Relaxed structures: P42/mnm IrO2(110) on F-43m YPtSb(110)

3 cells of IrO2(110) on 2 of YPtSb(110), with [1-10] along [001]; the film is strained by +3.9% and −2.0% in the plane and +0.7% along its normal. The learned potential PET-MAD placed the film on the substrate, for up to three pairs of terminations. DFT then relaxed up to 6 Å on each side of the interface, with the rest of the substrate held and the rest of the film rigid, and the same atoms of each slab alone.

The interface (24 Ir, 48 O, 20 Pt, 20 Sb and 20 Y atoms), relaxed in r2SCAN+rVV10:
132
Lattice="0 6.5655 0 -9.285 0 0 0 0 48" pbc="T T F"
Sb -6.965 6.561 6.819
Sb -2.322 6.561 6.819
Y -6.962 3.272 6.92
Y -2.319 3.272 6.92
Pt -9.283 4.957 7.114
Pt -4.64 4.957 7.114
Y -4.642 0.022 9.243
Y 0 0.022 9.243
Pt -6.966 1.679 9.223
Pt -2.324 1.679 9.223
Sb -4.643 3.266 9.249
Sb -0.001 3.266 9.249
Sb -6.964 0 11.561
Sb -2.321 0 11.561
Y -6.964 3.283 11.561
Y -2.321 3.283 11.561
Pt -4.643 4.924 11.561
Pt 0 4.924 11.561
Y -4.643 0 13.882
Y 0 0 13.882
Pt -6.964 1.641 13.882
Pt -2.321 1.641 13.882
Sb -4.643 3.283 13.882
Sb 0 3.283 13.882
Sb -6.964 0 16.203
Sb -2.321 0 16.203
Y -6.964 3.283 16.203
Y -2.321 3.283 16.203
Pt -4.643 4.924 16.203
Pt 0 4.924 16.203
Y -4.643 0 18.525
Y 0 0 18.525
Pt -6.964 1.641 18.525
Pt -2.321 1.641 18.525
Sb -4.643 3.283 18.525
Sb 0 3.283 18.525
Sb -6.964 0 20.846
Sb -2.321 0 20.846
Y -6.964 3.283 20.846
Y -2.321 3.283 20.846
Pt -4.643 4.924 20.846
Pt 0 4.924 20.846
Y -4.643 0 23.167
Y 0 0 23.167
Pt -6.964 1.641 23.167
Pt -2.321 1.641 23.167
Sb -4.643 3.283 23.167
Sb 0 3.283 23.167
Sb -6.964 0.086 25.419
Y -6.963 3.417 25.436
Y -2.321 3.298 25.474
Pt -4.619 4.977 25.477
Pt -0.022 4.977 25.478
Sb -2.321 0.002 25.629
Pt -2.319 1.649 27.745
Pt -6.963 2.126 27.739
Sb -4.501 3.16 27.803
Sb -0.14 3.162 27.803
Y -8.83 6.547 28.013
Y -5.098 6.546 28.013
O -6.964 5.512 29.025
O -3.842 5.263 29.176
O -0.8 5.263 29.175
O -8.525 0.829 30.17
O -5.403 0.829 30.17
O -2.321 0.793 30.243
Ir -3.847 2.14 30.297
Ir -0.796 2.14 30.297
Ir -6.964 2.153 30.369
O -2.321 3.394 30.516
Ir -2.321 5.345 30.453
Ir -8.504 5.365 30.466
Ir -5.423 5.365 30.467
O -8.495 3.393 30.561
O -5.432 3.393 30.562
O -6.964 5.442 31.677
O -3.877 5.37 31.669
O -0.766 5.37 31.669
O -6.964 1.938 32.344
O -3.878 1.923 32.301
O -0.765 1.924 32.301
Ir -2.321 2.006 33.543
O -8.514 0 33.609
O -5.414 0 33.609
O -2.321 0.003 33.593
Ir -8.512 1.997 33.559
Ir -5.416 1.997 33.559
O -8.509 4.009 33.565
O -5.418 4.009 33.565
O -2.321 4.012 33.56
Ir -6.964 5.295 33.595
Ir -3.869 5.294 33.59
Ir -0.773 5.294 33.59
O -6.964 2.004 34.799
O -3.869 2.004 34.799
O -0.774 2.004 34.799
O -6.964 5.286 35.519
O -3.869 5.286 35.519
O -0.774 5.286 35.519
O -8.511 0.72 36.77
O -5.416 0.72 36.77
O -2.321 0.72 36.77
Ir -6.964 2.002 36.763
Ir -3.869 2.002 36.763
Ir -0.774 2.002 36.763
O -8.512 3.281 36.764
O -5.417 3.281 36.764
O -2.322 3.281 36.764
Ir -8.512 5.284 36.76
Ir -5.417 5.284 36.76
Ir -2.322 5.284 36.76
O -6.964 5.269 37.98
O -3.869 5.269 37.98
O -0.774 5.269 37.98
O -6.965 2.012 38.711
O -3.87 2.012 38.711
O -0.775 2.012 38.711
Ir -6.964 5.301 39.888
Ir -3.869 5.301 39.888
Ir -0.774 5.301 39.888
O -8.511 0.005 40.03
O -5.416 0.005 40.03
O -2.321 0.005 40.03
Ir -8.512 2.018 39.983
Ir -5.417 2.018 39.983
Ir -2.322 2.018 39.983
O -8.511 4.029 40.026
O -5.417 4.029 40.026
O -2.321 4.029 40.026
O -6.965 2.018 41.147
O -3.87 2.018 41.147
O -0.775 2.018 41.147

The strained slab of P42/mnm IrO2(110) alone (24 Ir and 48 O atoms), relaxed in r2SCAN+rVV10:
72
Lattice="0 6.5655 0 -9.285 0 0 0 0 25.6" pbc="T T F"
O -6.963 5.352 6.824
O -3.868 5.352 6.824
O -0.773 5.352 6.824
O -8.511 0.797 7.986
O -5.416 0.797 7.986
O -2.321 0.797 7.986
O -8.511 3.349 7.993
O -5.416 3.349 7.993
O -2.321 3.349 7.993
Ir -8.511 5.357 8.005
Ir -5.416 5.357 8.004
Ir -2.321 5.357 8.005
Ir -6.963 2.075 8.088
Ir -3.868 2.075 8.088
Ir -0.773 2.075 8.088
O -6.963 5.351 9.258
O -3.868 5.351 9.258
O -0.773 5.351 9.258
O -6.963 2.035 9.989
O -3.868 2.034 9.989
O -0.773 2.035 9.989
O -8.511 0.048 11.207
O -5.416 0.048 11.207
O -2.321 0.048 11.207
Ir -8.511 2.055 11.21
Ir -5.416 2.055 11.21
Ir -2.321 2.055 11.21
O -8.511 4.061 11.194
O -5.416 4.061 11.194
O -2.321 4.061 11.194
Ir -6.963 5.339 11.2
Ir -3.868 5.338 11.2
Ir -0.773 5.339 11.2
O -6.963 2.057 12.44
O -3.868 2.057 12.44
O -0.773 2.057 12.44
O -6.963 5.338 13.16
O -3.868 5.338 13.16
O -0.773 5.338 13.16
O -8.511 0.772 14.41
O -5.416 0.772 14.41
O -2.321 0.772 14.41
Ir -6.964 2.055 14.403
Ir -3.869 2.055 14.403
Ir -0.774 2.055 14.403
O -8.512 3.333 14.404
O -5.417 3.333 14.404
O -2.322 3.333 14.404
Ir -8.511 5.336 14.401
Ir -5.416 5.336 14.401
Ir -2.321 5.336 14.401
O -6.964 5.322 15.62
O -3.869 5.322 15.62
O -0.774 5.322 15.62
O -6.965 2.065 16.351
O -3.87 2.065 16.351
O -0.775 2.065 16.351
Ir -6.963 5.354 17.529
Ir -3.869 5.354 17.529
Ir -0.773 5.354 17.529
Ir -8.511 2.071 17.623
Ir -5.416 2.071 17.623
Ir -2.321 2.071 17.623
O -8.511 0.058 17.671
O -5.416 0.058 17.671
O -2.321 0.058 17.671
O -8.511 4.082 17.667
O -5.416 4.082 17.667
O -2.321 4.082 17.667
O -6.965 2.071 18.788
O -3.87 2.071 18.788
O -0.775 2.071 18.788
